Relaxed structures: amorphous Ge44Se44Te12

A learned potential made each cell by melting and quenching, and DFT then relaxed it at 0 K.

A cell of the glass, with its volume free (Ge44Se44Te12), relaxed in r2SCAN+rVV10:
100
Lattice="14.2076 0 0 0 14.2076 0 0 0 14.2076" pbc="T T T"
Te 10.289 10.328 0.054
Ge 10.615 2.408 0.858
Se 7.302 12.912 1.09
Ge 0.22 3.414 1.151
Ge 7.69 9.633 1.221
Se 8.702 7.203 1.446
Te 10.855 14.108 1.506
Se 12.453 7.459 1.612
Se 5.239 7.905 1.637
Se 1.945 9.297 1.62
Ge 1.214 1.236 1.942
Ge 3.819 1.433 2.327
Te 7.308 2.339 2.274
Se 4.075 4.402 2.271
Se 13.113 11.178 2.257
Ge 14.013 9.004 2.567
Se 10.705 3.554 2.927
Ge 6.866 6.621 2.91
Te 4.277 12.812 2.951
Ge 13.037 4.113 3.084
Ge 3.339 7.995 3.154
Ge 0.683 13.588 3.648
Ge 6.176 4.28 3.68
Ge 9.749 8.266 3.682
Se 9.44 11.553 3.693
Ge 2.401 5.699 3.842
Ge 12.577 6.397 3.77
Ge 6.26 10.184 4.146
Ge 11.822 11.374 4.281
Ge 2.353 11.48 4.356
Se 14.136 7.994 4.74
Se 14.005 2.772 4.789
Se 7.471 7.973 4.866
Te 12.455 13.895 4.876
Se 3.772 1.927 5.002
Se 10.573 6.314 4.988
Se 4.058 9.352 5.052
Ge 1.868 0.534 5.593
Se 8.547 0.478 5.639
Se 4.148 5.748 5.558
Ge 5.265 13.656 5.636
Ge 8.819 12.369 5.83
Ge 11.909 9.631 6.107
Se 6.732 11.333 6.432
Se 3.008 12.74 6.54
Te 6.703 3.563 6.795
Ge 3.841 3.679 6.889
Se 14.064 10.669 6.934
Ge 13.926 3.328 7.116
Se 0.768 5.446 7.209
Se 10.57 11.579 7.333
Ge 12.68 13.09 7.526
Se 0.975 1.344 7.711
Ge 7.939 1.301 7.956
Se 5.548 0.518 8.303
Se 12.006 3.466 8.451
Se 12.208 7.464 9.013
Ge 11.763 1.037 9.059
Ge 6.52 4.517 9.21
Se 8.687 5.491 9.223
Se 1.555 8.314 9.227
Ge 13.632 9.767 9.195
Ge 0.14 6.063 9.51
Te 4.42 6.067 9.529
Se 8.312 12.35 9.497
Te 4.423 11.046 9.792
Ge 6.113 13.059 9.878
Se 8.797 9.035 10.259
Se 13.669 0.599 10.521
Se 2.929 0.172 10.673
Se 6.015 3.068 11.036
Se 11.46 11.99 10.962
Te 9.987 1.575 11.096
Ge 8.721 6.815 11.158
Ge 5.477 8.569 11.251
Ge 11.996 7.956 11.367
Ge 9.395 13.283 11.468
Te 1.383 3.751 11.638
Ge 1.558 8.891 11.558
Se 0.85 11.19 11.58
Ge 2.989 12.225 11.638
Ge 10.541 9.922 11.654
Ge 5.033 5.062 11.944
Se 6.416 14.007 12.047
Se 10.655 6.295 12.436
Ge 2.289 1.475 12.554
Ge 12.573 0.521 12.671
Se 6.869 6.577 12.697
Se 13.985 7.711 12.668
Se 3.466 8.281 12.763
Se 6.848 10.09 12.949
Te 12.549 3.211 13.488
Ge 5.939 12.185 13.507
Se 4.295 1.962 13.803
Se 0.847 0.12 13.945
Te 8.32 2.808 13.946
Ge 1.368 5.214 13.938
Se 3.629 12.196 13.947
Ge 9.345 12.823 14.008
Ge 3.671 4.31 14.059

A cell of the glass, with its volume free (Ge44Se44Te12), relaxed in r2SCAN+rVV10:
100
Lattice="14.1323 0 0 0 14.1323 0 0 0 14.1323" pbc="T T T"
Ge 7.202 11.201 0.024
Se 11.869 0.117 0.13
Ge 7.046 2.657 0.1
Se 8.022 7.123 0.091
Se 13.816 11.25 0.195
Ge 12.792 6.335 0.316
Te 4.624 12.124 0.311
Se 0.731 7.534 0.434
Se 4.316 1.59 0.898
Se 0.729 2.33 0.869
Ge 5.772 5.87 1.015
Se 3.496 4.963 1.782
Se 7.877 0.463 1.961
Ge 5.537 13.987 1.963
Se 11.943 5.092 2.124
Se 6.996 4.062 2.233
Ge 4.88 9.137 2.21
Se 7.074 10.145 2.238
Ge 12.293 13.32 2.418
Ge 13.342 2.976 2.73
Te 10.271 11.498 2.698
Se 1.766 13.549 2.878
Ge 4.705 2.983 2.955
Ge 2.534 10.029 2.951
Se 5.897 7.221 3.406
Ge 0.017 11.82 3.547
Te 11.062 1.203 3.711
Ge 3.793 6.164 3.878
Ge 9.098 13.607 3.887
Se 1.14 3.836 4.031
Ge 12.423 6.78 4.142
Te 1.806 7.713 4.211
Se 10.088 7.896 4.225
Se 5.385 14.053 4.302
Ge 11.64 9.952 4.653
Ge 3.215 13.122 4.685
Se 3.684 10.827 4.987
Ge 0.329 0.676 5.369
Se 4.039 4.537 5.636
Te 11.633 4.587 5.568
Se 13.37 12.51 5.743
Ge 0.031 4.188 6.099
Se 7.872 5.482 6.052
Se 7.215 2.25 6.181
Ge 8.758 12.918 6.325
Se 2.462 0.159 6.548
Ge 9.48 7.225 6.526
Ge 10.145 10.855 6.513
Ge 5.687 5.59 7.036
Te 13.065 8.07 7.126
Se 4.995 7.852 7.166
Se 8.307 9.272 7.259
Ge 0.804 6.225 7.394
Se 13.892 2.253 7.496
Se 6.712 12.453 7.458
Se 10.108 0.285 7.656
Ge 5.234 1.986 7.752
Te 2.054 10.084 7.785
Ge 11.314 6.214 8.015
Ge 8.557 2.02 8.08
Ge 2.811 7.628 8.164
Te 11.6 11.335 8.622
Se 5.408 4.257 8.96
Se 14.095 5.204 9.43
Ge 1.388 3.057 9.48
Te 0.623 13.042 9.463
Te 10.069 3.592 9.592
Ge 7.617 13.052 9.643
Se 6.886 1.301 9.696
Ge 8.64 9.201 9.751
Ge 3.632 12.533 9.823
Ge 8.234 5.8 9.903
Ge 1.136 10.563 10.185
Ge 9.576 11.467 10.184
Se 10.179 7.473 10.288
Se 3.222 7.112 10.391
Te 6.31 8.304 10.562
Se 13.49 9.146 10.981
Se 13.86 1.873 11.143
Se 6.056 12.045 11.134
Te 3.525 0.833 11.182
Ge 1.067 6.414 11.461
Se 2.833 11.03 11.736
Ge 1.067 13.92 11.961
Se 8.876 0.383 12.059
Ge 10.509 2.221 12.102
Se 2.329 4.319 12.231
Ge 7.966 5.405 12.444
Se 10.353 11.077 12.404
Se 12.619 4.87 12.583
Ge 12.695 12.582 12.556
Ge 5.628 14.056 12.657
Ge 0.322 3.375 12.939
Se 5.716 4.575 12.95
Ge 6.665 8.886 13.135
Ge 13.515 9.154 13.384
Se 9.335 3.851 13.699
Ge 9.504 13.067 13.946
Se 11.392 8.178 13.953
Se 4.586 8.021 14.074

A cell of the glass, with its volume free (Ge44Se44Te12), relaxed in r2SCAN+rVV10:
100
Lattice="14.0676 0 0 0 14.0676 0 0 0 14.0676" pbc="T T T"
Ge 11.625 11.765 0.019
Ge 10.263 6.804 0.149
Ge 6.628 0.186 0.269
Ge 11.926 0.16 0.703
Se 8.863 1.018 0.863
Se 3.909 1.439 0.926
Se 5.804 4.974 0.969
Se 0.275 13.676 1.004
Se 13.241 5.721 1.199
Te 4.751 9.566 1.324
Ge 7.097 11.089 1.326
Te 1.008 9.455 1.513
Ge 1.345 4.865 1.674
Te 9.458 4.657 1.79
Ge 7.271 8.584 1.989
Ge 11.463 10.806 2.343
Se 6.348 13.091 2.401
Se 2.963 6.289 2.557
Te 10.594 8.323 2.621
Ge 11.726 3.559 2.942
Ge 2.953 1.89 3.091
Se 0.846 2.961 3.05
Ge 12.972 7.063 3.225
Ge 11.328 0.016 3.287
Ge 0.561 13.135 3.302
Ge 13.759 10.794 3.353
Se 2.85 13.671 3.841
Ge 7.823 1.876 3.863
Se 10.099 12.063 3.895
Ge 1.408 7.572 4.012
Se 4.895 2.902 4.066
Se 10.315 1.924 4.47
Se 5.606 6.608 4.632
Ge 8.061 7.257 4.639
Se 13.252 0.334 4.714
Se 11.584 5.415 4.717
Te 3.318 9.685 4.917
Se 7.288 9.749 5.055
Se 13.471 9.517 5.415
Se 7.583 0.049 5.671
Se 7.665 3.896 5.691
Se 1.427 5.791 5.791
Ge 5.026 0.456 6.049
Ge 5.225 4.375 6.064
Ge 5.394 8.547 6.063
Ge 13.282 5.46 6.466
Ge 1.397 10.075 6.721
Se 2.206 1.443 6.796
Se 0.762 12.291 6.927
Ge 9.122 9.718 7.011
Se 8.55 7.194 7.224
Ge 8.163 1.903 7.256
Se 13.231 3.319 7.438
Te 4.565 12.132 7.52
Se 12.289 7.262 7.685
Ge 3.665 6.253 7.807
Te 11.537 0.226 7.983
Ge 6.579 8.141 8.255
Te 5.63 1.883 8.375
Ge 1.36 2.941 8.409
Ge 2.374 13.521 8.383
Se 10.023 4.207 8.652
Te 1.694 8.441 8.798
Se 7.61 10.131 8.988
Se 11.987 10.699 9.25
Ge 6.195 13.317 9.321
Se 2.67 4.658 9.375
Ge 11.422 6.021 9.523
Se 5.467 6.587 9.594
Ge 10.932 2.137 9.677
Ge 13.54 13.217 9.804
Ge 10.337 12.566 9.937
Ge 7.807 3.813 10.229
Se 9.954 7.563 10.596
Te 0.861 1.686 10.719
Se 13.27 5.348 10.819
Te 8.831 1.366 11.016
Ge 12.706 3.046 11.128
Ge 2.421 9.588 11.068
Se 4.353 13.634 11.124
Ge 11.395 9.415 11.151
Se 4.817 9.981 11.305
Se 11.883 13.683 11.589
Se 4.947 3.247 11.757
Ge 6.08 1.105 12.01
Te 1.33 11.783 12.012
Se 8.837 4.737 12.328
Se 13.194 8.483 12.347
Se 2.303 7.717 12.513
Se 10.011 10.607 12.678
Ge 6.434 6.035 12.877
Ge 4.673 8.102 13.049
Ge 4.514 11.881 13.021
Se 7.114 12.04 13.135
Se 12.118 2.976 13.461
Se 2.016 4.362 13.52
Ge 13.704 10.476 13.581
Ge 9.693 2.949 13.681
Se 7.946 7.866 13.787
Ge 4.213 3.585 13.99

A cell of the glass, with its volume free (Ge44Se44Te12), relaxed in r2SCAN+rVV10:
100
Lattice="14.192 0 0 0 14.192 0 0 0 14.192" pbc="T T T"
Se 0.588 2.079 0.517
Ge 3.123 2.547 0.641
Se 2.748 5.07 0.634
Ge 8.265 7.13 0.62
Ge 11.88 3.97 0.922
Ge 5 5.11 1.149
Se 8.996 9.347 1.203
Te 5.744 7.594 1.268
Ge 7.619 3.084 1.439
Ge 11.286 8.699 1.432
Te 12.482 11.007 1.467
Se 2.826 13.61 1.923
Te 9.396 5.148 1.972
Te 8.635 13.173 2.183
Ge 11.28 13.794 2.184
Ge 0.448 0.052 2.266
Se 10.732 2.133 2.28
Se 0.901 8.067 2.327
Ge 0.853 10.501 2.657
Se 5.785 3.907 2.998
Te 13.708 4.622 3.264
Se 11.378 7.699 3.566
Ge 1.913 3.374 3.677
Se 6.987 10.002 3.715
Ge 7.256 7.461 4.104
Ge 11.612 10.913 4.216
Ge 11.982 2.849 4.268
Ge 13.729 7.944 4.286
Se 5.585 13.137 4.323
Se 1.02 1.072 4.497
Ge 8.046 13.211 4.748
Se 11.544 13.484 4.668
Se 13.858 10.278 5.093
Ge 5.165 10.778 5.237
Se 10.045 3.94 5.254
Ge 8.758 10.697 5.46
Te 4.901 7.487 5.672
Ge 13.026 1.051 5.779
Se 2.145 4.751 5.808
Ge 4.437 0.308 6.157
Ge 14.12 6.284 6.227
Se 8.875 7.704 6.157
Ge 8.011 1.044 6.359
Se 6.915 3.203 6.688
Ge 4.483 4.951 6.739
Se 3.179 12.458 6.871
Se 1.509 8.053 7.168
Ge 6.913 8.305 7.223
Se 6.875 10.728 7.238
Se 13.761 12.756 7.407
Ge 10.51 3.22 7.462
Se 9.963 0.93 7.821
Se 6.366 14.106 7.792
Se 12.83 3.666 7.88
Te 11.898 7.693 8.095
Te 10.511 11.16 8.332
Ge 1.63 13.298 8.402
Ge 5.534 2.218 8.594
Se 3.927 9.749 8.732
Ge 14.115 9.095 8.799
Se 1.954 1.423 8.883
Se 9.533 4.711 9.043
Ge 1.203 6.194 8.956
Ge 11.816 5.367 9.237
Se 3.705 5.668 9.173
Se 6.949 7.413 9.407
Ge 13.044 11.486 9.374
Ge 8.547 12.505 9.825
Se 12.558 0.779 9.884
Ge 4.629 7.774 9.886
Ge 9.9 9.11 10.139
Se 1.523 12.106 10.513
Se 7.134 2.232 10.573
Ge 3.759 11.201 10.582
Ge 0.463 1.54 10.722
Se 0.872 7.943 10.678
Se 5.235 13.06 10.7
Se 0.626 3.853 11.354
Se 8.101 10.543 11.376
Ge 12.6 4.698 11.544
Te 11.982 9.876 11.877
Se 9.465 13.749 11.935
Ge 11.545 0.655 11.989
Se 3.405 2.37 12.247
Se 4.421 7.697 12.263
Ge 5.715 2.24 12.424
Te 9.201 6.774 12.356
Te 10.698 3.092 12.584
Ge 3.956 9.966 12.716
Ge 0.817 0.4 12.944
Ge 9.759 11.358 13.084
Ge 4.887 13.092 13.071
Ge 11.451 7.733 13.322
Se 12.934 13.451 13.307
Se 13.224 6.15 13.356
Se 6.509 4.308 13.549
Te 1.609 10.504 13.754
Ge 2.517 13.02 13.862
Se 6.291 0.547 14.046
Se 5.637 11.029 14.026

A cell of the glass, with its volume free (Ge44Se44Te12), relaxed in r2SCAN+rVV10:
100
Lattice="14.191 0 0 0 14.191 0 0 0 14.191" pbc="T T T"
Ge 12.014 3.72 0.028
Se 9.293 8.682 0.193
Se 6.755 11.846 0.283
Se 8.754 0.824 0.39
Ge 3.487 4.711 0.548
Te 8.444 4.719 0.886
Se 3.961 0.248 1.042
Te 2.702 10.69 0.991
Ge 12.25 7.407 1.122
Te 1.564 2.909 1.231
Se 0.481 6.916 1.726
Ge 3.587 8.073 1.942
Ge 5.203 11.002 1.878
Ge 10.732 12.27 1.921
Se 5.952 8.745 2.122
Se 12.087 4.117 2.414
Ge 0.168 4.72 2.551
Se 12.99 11.877 2.618
Se 4.353 5.218 2.817
Ge 10.874 9.024 2.913
Se 10.439 0.195 3.099
Se 9.279 10.905 3.133
Ge 4.861 0.156 3.177
Se 6.874 1.423 3.631
Se 9.179 7.528 3.871
Se 5.206 12.103 3.997
Se 3.127 1.254 4.428
Se 2.812 8.397 4.408
Ge 12.191 13.221 4.453
Ge 2.884 5.942 4.589
Ge 1.685 13.37 4.623
Ge 8.258 13.668 4.618
Se 0.929 4.608 4.813
Se 6.954 5.139 4.78
Se 13.821 0.661 4.949
Se 9.977 2.997 4.903
Ge 5.136 9.156 5.209
Te 12.374 9.141 5.388
Ge 5.468 1.963 5.937
Ge 5.79 6.828 6.042
Ge 9.881 8.383 5.958
Se 12.215 5.619 6.061
Ge 8.626 4.383 6.249
Ge 11.455 11.468 6.228
Ge 9.256 1.221 6.43
Se 5.782 13.76 6.567
Se 3.835 5.516 6.71
Te 9.065 10.665 6.994
Ge 10.116 6.215 7.063
Se 1.92 12.864 7.162
Se 4.282 9.902 7.454
Se 7.733 2.683 7.702
Ge 0.76 0.892 7.841
Se 11.296 1.205 7.836
Se 7.156 7.265 7.965
Te 3.238 2.293 8.135
Se 12.84 11.724 8.178
Ge 3.97 13.806 8.159
Ge 12.953 5.899 8.315
Te 0.627 7.752 8.447
Ge 5.602 8.751 9.043
Te 13.573 3.546 9.12
Se 10.839 6.447 9.303
Ge 2.214 5.759 9.58
Se 5.606 4.535 9.833
Ge 5.147 12.421 9.978
Ge 11.546 11.455 10.128
Te 6.664 0.463 10.203
Ge 10.918 0.751 10.163
Ge 4.838 2.315 10.264
Ge 3.841 7.586 10.309
Se 1.049 0.686 10.442
Se 9.665 12.896 10.36
Te 7.097 10.225 10.623
Ge 1.31 3.241 11.012
Se 10.875 9.339 10.996
Se 2.578 9.619 10.962
Te 9.764 2.926 11.091
Ge 0.215 8.444 11.2
Ge 13.096 0.09 11.344
Se 8.16 6.205 11.399
Se 13.351 11.939 11.569
Se 1.005 6.095 11.853
Ge 6.162 5.048 12.112
Se 3.836 12.757 12.112
Se 3.775 2.202 12.386
Se 4.761 7.098 12.503
Te 11.858 5.981 12.808
Ge 4.004 10.453 12.835
Ge 6.379 9.44 13.189
Ge 14.135 2.834 13.256
Ge 11.041 10.021 13.307
Ge 9.361 6.462 13.421
Ge 5.739 14.026 13.45
Se 13.279 0.606 13.647
Ge 9.728 2.715 13.761
Se 10.352 12.289 13.757
Ge 5.538 3.247 13.912
Ge 2.449 6.943 13.876
Se 13.167 9.413 14.154

A cell of the glass, with its volume free (Ge44Se44Te12), relaxed in r2SCAN+rVV10:
100
Lattice="14.133 0 0 0 14.133 0 0 0 14.133" pbc="T T T"
Se 0.856 1.334 0.234
Se 12.292 3.565 0.35
Ge 1.647 9.696 0.397
Se 6.937 13.85 0.386
Te 13.613 7.956 0.534
Ge 4.062 2.435 0.645
Ge 1.897 13.36 0.636
Ge 10.058 3.636 1.04
Se 5.163 9.823 1.331
Te 10.33 12.281 1.267
Se 6.115 3.428 1.456
Se 9.056 8.81 1.489
Se 0.182 11.933 1.549
Te 1.366 5.016 1.891
Ge 1.972 2.469 2.029
Ge 7.137 1.387 2.114
Se 3.611 13.366 2.284
Se 9.48 1.638 2.372
Ge 7.051 9.003 2.642
Ge 12.274 9.041 2.684
Te 9.507 5.361 2.872
Ge 4.245 6.058 2.921
Ge 11.745 6.629 3.442
Se 12.976 2.664 3.451
Se 6.663 6.898 3.678
Ge 2.507 0.735 3.765
Ge 13.657 4.945 3.762
Se 0.085 8.672 4.172
Se 6.439 0.534 4.268
Se 3.193 7.711 4.34
Se 7.498 10.569 4.374
Se 12.099 13.715 4.89
Ge 9.638 0.158 5.035
Ge 4.412 1.681 4.962
Ge 2.292 11.262 5.1
Se 1.207 13.602 5.233
Te 4.59 4.262 5.269
Ge 7.378 3.723 5.374
Ge 12.571 1.819 5.624
Se 0.875 5.002 5.799
Ge 5.138 7.314 5.803
Se 11.432 6.606 5.891
Se 11.21 10.186 5.937
Ge 5.974 9.718 6.041
Se 10.296 2.439 6.115
Ge 12.991 8.507 6.212
Se 4.567 11.643 6.369
Ge 9.48 8.322 6.637
Se 7.785 5.825 6.766
Ge 0.222 3.073 7.03
Se 4.058 0.67 7.123
Ge 11.854 12.28 7.31
Te 9.155 12.951 7.449
Se 7.151 2.283 7.592
Te 1.103 11.009 7.631
Ge 0.95 8.298 7.661
Ge 2.357 2.088 7.977
Se 7.381 10.025 8.073
Ge 9.633 1.358 8.386
Ge 7.782 4.333 8.555
Te 4.006 8.034 8.585
Ge 3.644 10.837 8.759
Se 3.73 3.864 8.894
Se 10.694 8.167 8.935
Te 12.482 0.725 9.046
Se 13.483 4.2 9.003
Se 10.003 4.239 9.394
Ge 1.431 5.79 9.601
Ge 6.25 8.746 9.781
Se 12.121 11.075 9.977
Se 1.906 1.019 10.118
Se 0.232 8.052 10.076
Se 6.353 4.894 10.329
Ge 9.678 10.324 10.259
Ge 9.909 6.421 10.379
Ge 3.779 2.378 10.749
Ge 11.513 13.202 10.79
Ge 2.252 9.449 10.893
Ge 13.467 2.549 10.966
Ge 7.499 6.878 10.958
Se 5.754 1.196 11.3
Se 9.25 13.272 11.41
Se 5.919 10.353 11.558
Se 11.548 6.192 12.055
Ge 11.324 3.734 12.206
Te 0.978 5.024 12.249
Se 0.931 10.882 12.417
Se 9.96 9.271 12.491
Ge 12.642 9.537 12.47
Te 3.606 4.186 12.696
Se 3.108 7.929 12.766
Se 12.66 13.826 12.79
Se 3.321 12.849 12.905
Se 8.989 3.563 13.045
Ge 5.294 8.802 13.3
Ge 4.915 0.465 13.447
Te 6.879 6.766 13.453
Ge 10.059 0.272 13.613
Ge 8.53 10.648 14.032
Ge 12.491 11.656 14.004
